Relaxed structures: P63/mmc Ho(0001) on Ia-3 Dy2O3(110)

15 cells of Ho(0001) on 2 of Dy2O3(110), with [4-510] along [1-1-1]; the film is strained by −2.0% and −4.0% in the plane and +2.6% along its normal. The learned potential PET-MAD placed the film on the substrate, for up to three pairs of terminations. DFT then relaxed up to 6 Å on each side of the interface, with the rest of the substrate held and the rest of the film rigid, and the same atoms of each slab alone.

The interface (Dy80Ho75O120), relaxed in r2SCAN+rVV10:
275
Lattice="9.1537 0 0 3.0512 17.2604 0 0 0 44.8" pbc="T T F"
O 3.824 2.335 6.623
O 0.855 4.252 6.562
O 9.926 10.965 6.623
O 6.957 12.883 6.562
Dy 4.31 0.214 6.749
Dy 10.412 8.844 6.749
O 6.643 5.915 6.78
O 2.444 6.97 6.82
O 3.592 14.545 6.78
O 8.546 15.6 6.82
Dy 1.538 2.22 6.929
Dy 7.64 10.85 6.929
Dy 4.603 6.518 6.958
Dy 10.706 15.148 6.958
O 8.491 1.954 7.132
Dy 7.912 4.162 7.106
O 5.439 10.584 7.132
Dy 4.861 12.792 7.106
O 2.265 0.017 7.171
O 8.367 8.647 7.171
Dy 1.72 5.336 8.273
Dy 7.823 13.966 8.273
O 5.244 7.819 8.511
O 11.347 16.449 8.511
O 5.242 0.812 8.572
O 4.033 5.219 8.55
Dy 7.441 7.254 8.587
O 2.191 9.442 8.572
O 10.135 13.849 8.55
Dy 4.39 15.884 8.587
Dy 4.401 2.991 8.663
Dy 10.503 11.621 8.663
O 2.08 3.1 8.848
O 6.592 3.377 8.808
O 8.688 5.39 8.808
O 8.183 11.73 8.848
O 3.541 12.008 8.808
O 5.636 14.021 8.808
Dy 7.465 1.255 8.913
Dy 4.414 9.885 8.913
O 8.42 8.53 10.224
O 5.369 17.16 10.224
O 2.052 6.427 10.299
Dy 4.372 6.618 10.343
O 8.154 15.057 10.299
Dy 10.475 15.248 10.343
O 8.691 2.306 10.488
O 5.64 10.936 10.488
Dy 4.572 0 10.575
Dy 7.641 4.323 10.563
O 6.577 6.33 10.627
Dy 10.674 8.63 10.575
Dy 4.59 12.954 10.563
O 3.526 14.96 10.627
Dy 1.731 2.022 10.791
O 4.048 2.21 10.791
Dy 7.834 10.652 10.791
O 10.151 10.84 10.791
O 6.841 0.073 10.886
O 3.79 8.703 10.886
Dy 7.825 7.412 12.188
Dy 4.774 16.043 12.188
O 6.577 3.23 12.264
O 4.048 5.572 12.274
O 3.526 11.86 12.264
O 10.151 14.202 12.274
Dy 7.825 1.357 12.429
O 8.679 5.248 12.352
Dy 1.722 5.672 12.429
Dy 4.774 9.987 12.429
O 5.628 13.878 12.352
Dy 7.825 14.302 12.429
O 2.054 3.459 12.505
O 8.157 12.089 12.505
O 0.852 0.805 12.594
O 10.006 7.831 12.583
O 6.955 9.435 12.594
O 6.955 16.462 12.583
Dy 4.38 3.375 12.669
Dy 10.483 12.006 12.669
O 3.904 8.624 13.977
O 10.006 17.254 13.977
Dy 7.431 4.454 14.056
O 6.83 6.708 14.066
Dy 4.38 13.084 14.056
O 3.779 15.338 14.066
O 3.779 1.839 14.209
O 9.881 10.47 14.209
Dy 1.526 2.158 14.297
Dy 4.577 6.473 14.297
Dy 7.628 10.788 14.297
Dy 10.679 15.103 14.297
O 8.427 2.476 14.386
O 5.375 11.106 14.386
O 2.324 6.237 14.528
Dy 1.722 8.491 14.538
O 8.427 14.867 14.528
Dy 7.825 17.121 14.538
O 5.25 4.321 14.617
O 11.353 12.951 14.617
Dy 7.825 0.94 15.925
Dy 4.774 9.57 15.925
O 2.199 3.51 16.001
O 8.301 5.114 16.011
O 8.301 12.14 16.001
O 5.25 13.744 16.011
O 0.997 0.856 16.089
O 7.099 9.486 16.089
Dy 4.38 2.958 16.166
Dy 7.431 7.273 16.166
O 9.629 7.698 16.242
Dy 10.483 11.589 16.166
Dy 4.38 15.904 16.166
O 6.577 16.328 16.242
O 5.628 1.086 16.331
O 5.106 7.374 16.32
O 2.576 9.716 16.331
O 11.208 16.004 16.32
Dy 1.329 5.533 16.407
Dy 7.431 14.163 16.407
O 5.375 4.233 17.714
O 2.324 12.863 17.714
O 8.157 2.113 17.803
Dy 1.329 2.297 17.793
O 5.106 10.743 17.803
Dy 7.431 10.927 17.793
O 2.576 6.612 17.946
O 8.679 15.242 17.946
Dy 4.577 0 18.034
Dy 7.628 4.315 18.034
Dy 1.526 8.63 18.034
Dy 4.577 12.945 18.034
O 3.526 2.018 18.123
O 9.629 10.648 18.123
Dy 4.774 6.334 18.275
O 7.099 6.518 18.265
Dy 10.876 14.964 18.275
O 4.048 15.148 18.265
O 9.881 4.397 18.354
O 6.83 13.028 18.354
Dy 4.786 3.095 19.662
O 7.103 9.86 19.742
Dy 10.87 11.715 19.667
O 5.629 0.938 19.848
O 0.999 1.279 19.762
O 9.626 7.551 19.753
O 2.568 9.547 19.845
O 6.591 16.191 19.753
Dy 7.826 1.376 19.9
Dy 1.719 5.683 19.879
Dy 4.768 9.966 19.886
Dy 7.828 14.301 19.908
O 5.118 7.747 19.988
O 3.899 12.127 20.031
O 11.211 16.422 19.967
O 6.969 3.545 20.11
O 3.889 5.1 20.058
Dy 7.435 7.682 20.148
O 10.003 13.746 20.052
Dy 4.383 16.335 20.111
O 0.848 4.31 21.478
O 9.875 11.005 21.546
O 6.976 12.943 21.48
Dy 4.408 0.116 21.572
O 3.801 2.389 21.564
Dy 10.468 8.773 21.58
O 3.802 14.823 21.658
Dy 1.535 2.143 21.793
O 6.845 6.152 21.754
Dy 4.579 6.448 21.768
O 2.346 6.797 21.807
Dy 7.625 10.779 21.791
Dy 10.668 15.085 21.758
O 8.419 15.415 21.85
O 8.445 1.942 22.002
O 5.371 10.51 21.974
Dy 4.775 12.804 21.963
O 2.214 0.014 22.064
Dy 7.834 4.188 22.13
O 8.274 8.613 22.119
Dy 1.751 5.254 23.285
Dy 7.774 13.894 23.44
O 3.992 5.157 23.545
O 10.08 13.844 23.504
O 11.36 16.317 23.523
O 5.257 0.812 23.616
Dy 4.39 2.972 23.601
Dy 7.404 7.308 23.64
O 5.122 7.668 23.573
O 2.06 9.441 23.623
Dy 10.509 11.684 23.643
O 3.575 11.978 23.594
Dy 4.442 15.944 23.557
Dy 4.283 9.757 23.745
Dy 7.485 1.114 23.762
O 2.109 3.04 23.823
O 6.602 3.353 23.806
O 8.127 11.665 23.781
O 5.516 13.996 23.776
O 8.779 5.524 23.928
Ho 4.266 6.505 25.308
Ho 10.672 15.057 25.286
Ho 4.494 12.911 25.432
Ho 10.542 8.844 25.645
Ho 4.878 0.17 25.693
Ho 7.599 10.957 25.732
Ho 1.651 2.436 25.819
Ho 6.817 3.807 25.953
Ho 9.429 5.722 26.132
Ho 4.911 16.369 26.936
Ho 8.045 0.918 27.05
Ho 7.104 7.72 27.002
Ho 7.783 14.252 27.025
Ho 4.358 9.806 27.077
Ho 10.58 11.923 27.129
Ho 4.169 1.655 28.842
Ho 4.948 5.206 28.956
Ho 2.323 7.453 28.962
Ho 6.042 12.052 29
Ho 3.307 14.293 28.977
Ho 8.807 9.731 29.091
Ho 1.499 3.917 29.207
Ho 9.762 16.404 29.218
Ho 7.385 2.858 29.506
Ho 8.281 6.227 29.521
Ho 0.907 0.547 29.562
Ho 6.571 15.527 29.618
Ho 5.595 8.587 29.697
Ho 2.881 10.865 29.697
Ho 9.261 13.138 29.69
Ho 8.102 0.906 32.186
Ho 2.203 2.056 32.186
Ho 5.457 3.207 32.186
Ho 8.712 4.358 32.186
Ho 2.813 5.508 32.186
Ho 6.068 6.659 32.186
Ho 9.322 7.81 32.186
Ho 3.423 8.961 32.186
Ho 6.678 10.111 32.186
Ho 9.932 11.262 32.186
Ho 4.033 12.413 32.186
Ho 7.288 13.563 32.186
Ho 10.543 14.714 32.186
Ho 4.644 15.865 32.186
Ho 7.898 17.015 32.186
Ho 0.925 0.499 35.135
Ho 4.18 1.649 35.135
Ho 7.434 2.8 35.135
Ho 1.535 3.951 35.135
Ho 4.79 5.101 35.135
Ho 8.044 6.252 35.135
Ho 2.145 7.403 35.135
Ho 5.4 8.553 35.135
Ho 8.655 9.704 35.135
Ho 2.756 10.855 35.135
Ho 6.01 12.006 35.135
Ho 9.265 13.156 35.135
Ho 3.366 14.307 35.135
Ho 6.621 15.458 35.135
Ho 9.875 16.608 35.135
Ho 8.1 0.901 37.963
Ho 2.201 2.051 37.963
Ho 5.456 3.202 37.963
Ho 8.71 4.353 37.963
Ho 2.811 5.503 37.963
Ho 6.066 6.654 37.963
Ho 9.321 7.805 37.963
Ho 3.421 8.955 37.963
Ho 6.676 10.106 37.963
Ho 9.931 11.257 37.963
Ho 4.032 12.407 37.963
Ho 7.286 13.558 37.963
Ho 10.541 14.709 37.963
Ho 4.642 15.86 37.963
Ho 7.897 17.01 37.963

The strained slab of P63/mmc Ho(0001) alone (Ho75), relaxed in r2SCAN+rVV10:
75
Lattice="9.1537 0 0 3.0512 17.2604 0 0 0 25.6" pbc="T T F"
Ho 8.114 0.879 7.192
Ho 2.215 2.03 7.192
Ho 5.469 3.181 7.192
Ho 8.724 4.332 7.192
Ho 2.825 5.482 7.192
Ho 6.079 6.633 7.192
Ho 9.334 7.784 7.192
Ho 3.435 8.934 7.192
Ho 6.69 10.085 7.192
Ho 9.944 11.236 7.192
Ho 4.045 12.386 7.192
Ho 7.3 13.537 7.192
Ho 10.555 14.688 7.192
Ho 4.655 15.839 7.192
Ho 7.91 16.989 7.192
Ho 0.937 0.462 9.966
Ho 4.192 1.612 9.966
Ho 7.446 2.763 9.966
Ho 1.547 3.914 9.966
Ho 4.802 5.064 9.966
Ho 8.056 6.215 9.966
Ho 2.157 7.366 9.966
Ho 5.412 8.516 9.966
Ho 8.667 9.667 9.966
Ho 2.768 10.818 9.966
Ho 6.022 11.968 9.966
Ho 9.277 13.119 9.966
Ho 3.378 14.27 9.966
Ho 6.633 15.421 9.966
Ho 9.887 16.571 9.966
Ho 8.13 0.863 12.801
Ho 2.231 2.013 12.801
Ho 5.485 3.164 12.801
Ho 8.74 4.315 12.801
Ho 2.841 5.466 12.801
Ho 6.096 6.616 12.801
Ho 9.35 7.767 12.801
Ho 3.451 8.918 12.801
Ho 6.706 10.068 12.801
Ho 9.96 11.219 12.801
Ho 4.061 12.37 12.801
Ho 7.316 13.52 12.801
Ho 10.571 14.671 12.801
Ho 4.672 15.822 12.801
Ho 7.926 16.973 12.801
Ho 0.953 0.456 15.75
Ho 4.208 1.607 15.75
Ho 7.462 2.757 15.75
Ho 1.563 3.908 15.75
Ho 4.818 5.059 15.75
Ho 8.073 6.209 15.75
Ho 2.173 7.36 15.75
Ho 5.428 8.511 15.75
Ho 8.683 9.661 15.75
Ho 2.784 10.812 15.75
Ho 6.038 11.963 15.75
Ho 9.293 13.113 15.75
Ho 3.394 14.264 15.75
Ho 6.649 15.415 15.75
Ho 9.903 16.566 15.75
Ho 8.128 0.858 18.578
Ho 2.229 2.008 18.578
Ho 5.484 3.159 18.578
Ho 8.738 4.31 18.578
Ho 2.839 5.46 18.578
Ho 6.094 6.611 18.578
Ho 9.349 7.762 18.578
Ho 3.45 8.912 18.578
Ho 6.704 10.063 18.578
Ho 9.959 11.214 18.578
Ho 4.06 12.364 18.578
Ho 7.314 13.515 18.578
Ho 10.569 14.666 18.578
Ho 4.67 15.817 18.578
Ho 7.925 16.967 18.578

The interface (Dy80Ho75O120), relaxed in r2SCAN+rVV10:
275
Lattice="9.1537 0 0 3.0512 17.2604 0 0 0 44.8" pbc="T T F"
O 5.145 0.819 6.577
Dy 1.732 5.115 6.62
O 5.414 7.994 6.587
O 2.094 9.449 6.577
Dy 7.834 13.746 6.62
O 11.516 16.624 6.587
O 3.921 5.131 6.659
O 10.023 13.761 6.659
Dy 4.372 2.923 6.822
O 8.72 5.513 6.785
Dy 7.404 7.255 6.838
Dy 10.474 11.553 6.822
O 5.668 14.143 6.785
Dy 4.353 15.885 6.838
O 2.042 3.065 6.909
O 8.145 11.695 6.909
Dy 7.298 1.181 6.998
O 6.482 3.267 6.973
Dy 4.247 9.812 6.998
O 3.431 11.897 6.973
Dy 4.388 6.594 8.202
O 8.396 8.537 8.207
Dy 10.49 15.224 8.202
O 5.345 17.167 8.207
O 2.034 6.392 8.333
O 8.136 15.023 8.333
O 8.664 2.267 8.491
Dy 7.659 4.277 8.457
Dy 10.652 8.612 8.523
O 5.612 10.897 8.491
Dy 4.607 12.907 8.457
Dy 7.601 17.242 8.523
O 6.594 6.322 8.61
O 3.543 14.952 8.61
Dy 1.683 2.012 8.809
O 4.015 2.174 8.848
Dy 7.786 10.642 8.809
O 10.118 10.804 8.848
O 6.784 0.093 8.858
O 3.733 8.723 8.858
O 4.064 5.603 10.249
Dy 7.825 7.393 10.224
O 10.166 14.234 10.249
Dy 4.774 16.023 10.224
O 6.587 3.245 10.272
O 3.535 11.875 10.272
Dy 7.806 1.363 10.435
O 8.679 5.253 10.355
Dy 4.755 9.993 10.435
O 5.628 13.883 10.355
O 2.048 3.466 10.52
Dy 1.725 5.671 10.451
O 8.15 12.096 10.52
Dy 7.827 14.301 10.451
O 0.847 0.788 10.611
O 9.987 7.826 10.594
O 6.949 9.418 10.611
O 6.936 16.456 10.594
Dy 4.392 3.39 10.673
Dy 10.495 12.021 10.673
O 3.904 8.624 11.986
O 10.006 17.254 11.986
Dy 7.431 4.454 12.065
O 6.83 6.708 12.074
Dy 4.38 13.084 12.065
O 3.779 15.338 12.074
O 3.779 1.839 12.217
O 9.881 10.47 12.217
Dy 1.526 2.158 12.305
Dy 4.577 6.473 12.305
Dy 7.628 10.788 12.305
Dy 10.679 15.103 12.305
O 8.427 2.476 12.394
O 5.375 11.106 12.394
O 2.324 6.237 12.537
Dy 1.722 8.491 12.546
O 8.427 14.867 12.537
Dy 7.825 17.121 12.546
O 5.25 4.321 12.625
O 11.353 12.951 12.625
Dy 7.825 0.94 13.933
Dy 4.774 9.57 13.933
O 2.199 3.51 14.009
O 8.301 5.114 14.019
O 8.301 12.14 14.009
O 5.25 13.744 14.019
O 0.997 0.856 14.097
O 7.099 9.486 14.097
Dy 4.38 2.958 14.174
Dy 7.431 7.273 14.174
Dy 10.483 11.589 14.174
Dy 4.38 15.904 14.174
O 5.628 1.086 14.339
O 5.106 7.374 14.328
O 9.629 7.698 14.251
O 2.576 9.716 14.339
O 11.208 16.004 14.328
O 6.577 16.328 14.251
Dy 1.329 5.533 14.415
Dy 7.431 14.163 14.415
O 5.375 4.233 15.723
O 2.324 12.863 15.723
O 8.157 2.113 15.811
Dy 1.329 2.297 15.802
O 5.106 10.743 15.811
Dy 7.431 10.927 15.802
Dy 4.577 0 16.042
Dy 7.628 4.315 16.042
O 2.576 6.612 15.954
Dy 1.526 8.63 16.042
Dy 4.577 12.945 16.042
O 8.679 15.242 15.954
O 3.526 2.018 16.131
O 9.629 10.648 16.131
Dy 4.774 6.334 16.283
O 7.099 6.518 16.274
Dy 10.876 14.964 16.283
O 4.048 15.148 16.274
O 9.881 4.397 16.362
O 6.83 13.028 16.362
Dy 4.774 3.097 17.67
O 9.629 7.545 17.746
Dy 10.876 11.727 17.67
O 6.577 16.175 17.746
O 5.628 0.932 17.834
O 0.997 1.256 17.756
O 2.576 9.563 17.834
O 7.099 9.887 17.756
Dy 7.825 1.357 17.911
Dy 1.722 5.672 17.911
Dy 4.774 9.987 17.911
Dy 7.825 14.302 17.911
O 5.106 7.774 17.988
O 11.208 16.404 17.988
O 6.955 3.516 18.066
O 3.904 5.12 18.076
O 3.904 12.146 18.066
O 10.006 13.75 18.076
Dy 7.431 7.691 18.152
Dy 4.38 16.321 18.152
Dy 4.351 0.149 19.537
O 3.771 2.392 19.549
O 0.856 4.325 19.484
Dy 10.491 8.767 19.549
O 9.898 11.024 19.547
O 6.976 12.949 19.486
O 6.848 6.169 19.712
O 3.767 14.77 19.687
Dy 10.675 15.113 19.743
Dy 1.515 2.156 19.776
Dy 4.586 6.46 19.794
Dy 7.648 10.788 19.765
O 2.329 6.795 19.891
O 8.419 15.428 19.89
O 8.406 1.916 20
Dy 7.832 4.173 20.012
O 5.395 10.559 19.997
Dy 4.794 12.813 19.994
O 8.317 8.651 20.124
O 5.217 17.246 20.071
Dy 7.847 13.888 21.435
O 5.184 0.794 21.514
Dy 1.727 5.274 21.462
O 5.277 7.787 21.509
O 2.189 9.44 21.53
O 10.146 13.813 21.518
O 11.33 16.445 21.49
O 4.035 5.205 21.601
Dy 10.54 11.625 21.627
Dy 4.358 2.978 21.677
O 6.554 3.401 21.712
Dy 7.461 7.281 21.686
O 3.606 12.025 21.747
Dy 4.356 15.89 21.674
O 2.078 3.094 21.769
O 8.671 5.386 21.836
O 8.186 11.694 21.793
O 5.654 14.056 21.813
Dy 7.385 1.213 21.89
Dy 4.398 9.817 21.867
O 5.36 17.254 22.971
O 8.68 2.325 23.195
Dy 10.477 15.27 23.17
Dy 4.448 6.587 23.328
Dy 7.651 4.245 23.445
O 8.412 8.557 23.363
Dy 7.477 17.21 23.437
O 2.064 6.39 23.465
O 5.615 10.808 23.476
Dy 4.723 12.943 23.453
O 8.224 14.96 23.462
Dy 1.605 1.921 23.558
O 6.666 6.349 23.609
Dy 1.577 8.663 23.591
O 3.973 2.191 23.732
O 3.833 8.699 23.742
Dy 7.871 10.697 23.706
O 10.223 10.956 23.712
O 3.447 14.824 23.666
O 6.735 0.065 23.817
Ho 7.662 7.484 25.228
Ho 1.58 5.534 25.437
Ho 4.776 9.759 25.354
Ho 10.893 11.72 25.6
Ho 8.233 14.354 25.581
Ho 4.094 2.889 25.747
Ho 6.828 0.477 25.891
Ho 3.306 15.114 25.857
Ho 0.842 2.17 26.914
Ho 5.415 12.963 26.943
Ho 6.203 16.87 26.932
Ho 7.242 4.139 26.981
Ho 4.508 6.314 26.988
Ho 1.717 8.619 27.083
Ho 8.051 10.79 27.063
Ho 10.334 13.282 28.892
Ho 2.666 4.215 29.046
Ho 9.088 6.445 28.958
Ho 6.392 8.677 28.964
Ho 11.212 16.91 29.049
Ho 5.349 1.845 29.051
Ho 3.771 10.961 29.071
Ho 7.867 15.576 29.337
Ho 4.439 14.617 29.473
Ho 7.051 12.255 29.64
Ho 2.174 0.802 29.694
Ho 8.6 3.037 29.689
Ho 5.911 5.295 29.675
Ho 3.229 7.599 29.684
Ho 9.692 9.93 29.676
Ho 9.176 1.105 32.222
Ho 3.277 2.256 32.222
Ho 6.531 3.406 32.222
Ho 9.786 4.557 32.222
Ho 3.887 5.708 32.222
Ho 7.141 6.859 32.222
Ho 10.396 8.009 32.222
Ho 4.497 9.16 32.222
Ho 7.752 10.311 32.222
Ho 11.006 11.461 32.222
Ho 5.107 12.612 32.222
Ho 8.362 13.763 32.222
Ho 11.617 14.914 32.222
Ho 5.718 16.064 32.222
Ho 8.972 17.215 32.222
Ho 1.999 0.698 35.171
Ho 5.253 1.849 35.171
Ho 8.508 3 35.171
Ho 2.609 4.15 35.171
Ho 5.864 5.301 35.171
Ho 9.118 6.452 35.171
Ho 3.219 7.602 35.171
Ho 6.474 8.753 35.171
Ho 9.729 9.904 35.171
Ho 3.829 11.054 35.171
Ho 7.084 12.205 35.171
Ho 10.339 13.356 35.171
Ho 4.44 14.507 35.171
Ho 7.694 15.657 35.171
Ho 10.949 16.808 35.171
Ho 9.174 1.1 37.999
Ho 3.275 2.251 37.999
Ho 6.529 3.401 37.999
Ho 9.784 4.552 37.999
Ho 3.885 5.703 37.999
Ho 7.14 6.854 37.999
Ho 10.394 8.004 37.999
Ho 4.495 9.155 37.999
Ho 7.75 10.306 37.999
Ho 11.005 11.456 37.999
Ho 5.106 12.607 37.999
Ho 8.36 13.758 37.999
Ho 11.615 14.908 37.999
Ho 5.716 16.059 37.999
Ho 8.97 17.21 37.999
